Relaxed surfaces of CuNbTe2 (P21/m)

Miller indices refer to the conventional cell with roughly a = 6.8 Å, b = 3.8 Å, c = 7.3 Å, beta = 107.8°. A slab's termination, or an adsorbate's site, needn't be the most stable one. Unless it was free, the lattice is the bulk crystal's, which may come from another functional.

A (010) slab with OH added as an adsorbate (6 Cu, 1 H, 6 Nb, 1 O and 12 Te atoms), relaxed in RPBE with the first 12 atoms held:
26
Lattice="6.8722 0 0 -2.3055 7.0584 0 0 0 24.4945" pbc="T T F"
Te 2.911 2.276 5.573
Te -1.296 5.235 5.849
Cu 1.132 0.693 6.453
Nb 0.925 3.662 6.761
Cu 4.285 6.244 7.9
Te 6.182 1.903 8.022
Nb 3.44 3.494 8.131
Te 1.709 5.702 8.307
Cu 0.518 0.653 10.026
Te 3.003 1.526 10.026
Nb 1.077 3.564 10.026
Te 5.197 4.975 10.026
Te -0.644 2.069 11.961
Nb 3.51 3.491 11.965
Te 1.582 5.517 12
Cu 4.088 6.372 12.014
Te 2.936 1.421 13.757
Nb 1.06 3.543 13.866
Cu 0.429 0.713 13.972
Te 5.206 4.972 14.023
Cu 3.599 6.498 15.549
Nb 3.455 3.348 15.6
Te -0.656 2.014 15.977
Te 1.498 5.203 16.104
O 3.215 2.445 17.276
H 2.331 2.283 17.65

A (010) slab (6 Cu, 6 Nb and 12 Te atoms), relaxed in RPBE with the first 12 atoms held:
24
Lattice="6.8722 0 0 -2.3055 7.0584 0 0 0 24.4945" pbc="T T F"
Te 2.911 2.276 5.573
Te -1.296 5.235 5.849
Cu 1.132 0.693 6.453
Nb 0.925 3.662 6.761
Cu 4.285 6.244 7.9
Te 6.182 1.903 8.022
Nb 3.44 3.494 8.131
Te 1.709 5.702 8.307
Cu 0.518 0.653 10.026
Te 3.003 1.526 10.026
Nb 1.077 3.564 10.026
Te 5.197 4.975 10.026
Te -0.632 2.071 11.997
Te 1.612 5.488 12.016
Cu 4.095 6.409 12.011
Nb 3.511 3.448 12.056
Te 2.872 1.301 13.73
Nb 1.152 3.517 13.908
Te -1.59 5.118 13.993
Cu 0.304 0.771 14.102
Nb 3.67 3.35 15.264
Cu 3.468 6.33 15.572
Te 5.904 1.79 16.164
Te 1.688 4.75 16.451
